Relaxed structures: Ama2 Sr2GeSe4(010) on Fm-3m K2S(110)

1 cell of Sr2GeSe4(010) on 2 of K2S(110), with [001] along [001]; the film is strained by +1.2% and −1.0% in the plane and +0.2% along its normal. The learned potential PET-MAD placed the film on the substrate, for up to three pairs of terminations. DFT then relaxed up to 6 Å on each side of the interface, with the rest of the substrate held and the rest of the film rigid, and the same atoms of each slab alone.

The interface (8 Ge, 28 K, 14 S, 32 Se and 16 Sr atoms), relaxed in r2SCAN+rVV10:
98
Lattice="0 7.3655 0 -10.4163 0 0 0 0 51.84" pbc="T T F"
K -7.815 1.71 6.749
K -2.607 1.71 6.749
K -7.815 5.657 6.748
K -2.607 5.657 6.748
S -5.212 7.364 6.917
S -0.004 7.364 6.917
S -7.818 3.683 9.264
S -2.61 3.683 9.264
K -5.211 1.86 9.377
K -0.003 1.86 9.377
K -5.211 5.505 9.381
K -0.003 5.505 9.381
S -5.208 0 11.928
S 0 0 11.928
K -7.812 1.841 11.928
K -2.604 1.841 11.928
K -7.812 5.524 11.928
K -2.604 5.524 11.928
K -5.208 1.841 14.533
K 0 1.841 14.533
S -7.812 3.683 14.533
S -2.604 3.683 14.533
K -5.208 5.524 14.533
K 0 5.524 14.533
S -5.208 0 17.137
S 0 0 17.137
K -7.812 1.841 17.137
K -2.604 1.841 17.137
K -7.812 5.524 17.137
K -2.604 5.524 17.137
K -5.204 5.471 19.599
K -5.298 1.874 19.683
S -7.832 3.684 19.734
K -0.015 5.446 19.735
S -2.574 3.61 19.836
K -10.277 1.768 19.852
S -5.228 7.365 22.029
K -7.636 5.499 22.229
K -2.621 1.566 22.272
K -2.899 5.485 22.358
S -10.379 7.166 22.39
K -7.554 1.664 23.168
Sr -0.178 6.381 25.061
Se -8.151 4.443 25.31
Se -3.117 7.124 25.362
Se -6.109 1.466 26.735
Sr -3.089 2.43 26.848
Se -9.867 1.239 26.987
Ge -8.05 2.785 26.989
Se -1.078 4.672 27.494
Ge -2.964 6.095 27.502
Se -4.877 4.786 27.765
Sr -7.579 6.401 27.806
Se -8.138 3.776 29.134
Se -2.866 0.455 29.166
Sr -0.235 2.247 29.914
Sr -5.502 2.402 29.956
Se -8.023 0.528 30.635
Se -2.828 3.63 30.695
Sr -2.802 6.33 31.927
Se -9.988 4.862 32.213
Se -6.083 4.893 32.202
Ge -8.041 6.206 32.288
Ge -2.834 2.523 32.8
Se -4.779 1.177 32.877
Se -0.875 1.213 32.887
Sr -8.014 2.648 33.16
Se -8.034 7.311 34.394
Se -2.812 4.213 34.451
Sr -5.424 5.945 35.186
Sr -0.217 5.95 35.194
Se -8.023 4.21 35.923
Se -2.828 7.312 35.983
Sr -2.802 2.648 37.215
Se -9.988 1.179 37.502
Se -6.083 1.21 37.49
Ge -8.041 2.523 37.577
Ge -2.834 6.206 38.088
Se -4.779 4.86 38.165
Se -0.875 4.895 38.175
Sr -8.014 6.331 38.449
Se -2.812 0.53 39.739
Se -8.034 3.628 39.682
Sr -0.297 2.422 40.429
Sr -5.45 2.21 40.479
Se -2.958 3.74 41.24
Se -8.072 0.47 41.25
Sr -2.296 6.386 42.477
Se -10.054 4.786 42.637
Se -6.29 4.647 42.798
Ge -8.162 6.099 42.885
Se -4.624 1.217 43.443
Ge -2.806 2.78 43.41
Se -0.862 1.451 43.509
Sr -8.313 2.421 43.631
Se -2.816 4.484 45.006
Sr -5.302 6.187 45.107
Se -8.165 7.078 45.058

The strained slab of Ama2 Sr2GeSe4(010) alone (8 Ge, 32 Se and 16 Sr atoms), relaxed in r2SCAN+rVV10:
56
Lattice="0 7.3655 0 -10.4163 0 0 0 0 33.6" pbc="T T F"
Sr -0.107 6.173 6.864
Se -2.966 7.048 6.926
Se -8.048 4.45 6.962
Sr -3.083 2.401 8.342
Se -6.053 1.43 8.468
Se -9.827 1.191 8.554
Ge -8.004 2.756 8.584
Ge -2.947 6.072 9.1
Se -1.065 4.629 9.191
Se -4.84 4.75 9.341
Sr -7.511 6.359 9.473
Se -2.85 0.45 10.735
Se -8.141 3.721 10.748
Sr -0.23 2.19 11.511
Sr -5.485 2.383 11.556
Se -8.01 0.502 12.246
Se -2.816 3.604 12.306
Sr -2.789 6.305 13.538
Se -9.975 4.836 13.825
Se -6.071 4.867 13.813
Ge -8.029 6.18 13.9
Ge -2.821 2.498 14.411
Se -4.766 1.152 14.488
Se -0.862 1.187 14.498
Sr -8.002 2.622 14.771
Se -8.022 7.285 16.005
Se -2.8 4.187 16.062
Sr -5.412 5.92 16.797
Sr -0.204 5.924 16.805
Se -8.01 4.185 17.535
Se -2.816 7.287 17.594
Sr -2.789 2.622 18.826
Se -9.975 1.154 19.113
Se -6.071 1.184 19.102
Ge -8.029 2.497 19.188
Ge -2.821 6.181 19.699
Se -4.766 4.835 19.777
Se -0.862 4.87 19.786
Sr -8.002 6.305 20.06
Se -8.022 3.603 21.294
Se -2.8 0.504 21.351
Sr -0.284 2.397 22.041
Sr -5.437 2.185 22.09
Se -8.059 0.444 22.861
Se -2.946 3.714 22.851
Sr -2.283 6.36 24.089
Se -10.041 4.76 24.248
Se -6.277 4.622 24.41
Ge -8.15 6.074 24.496
Ge -2.793 2.754 25.021
Se -4.612 1.192 25.054
Se -0.849 1.426 25.121
Sr -8.3 2.396 25.242
Se -2.803 4.458 26.618
Sr -5.289 6.161 26.718
Se -8.152 7.052 26.669
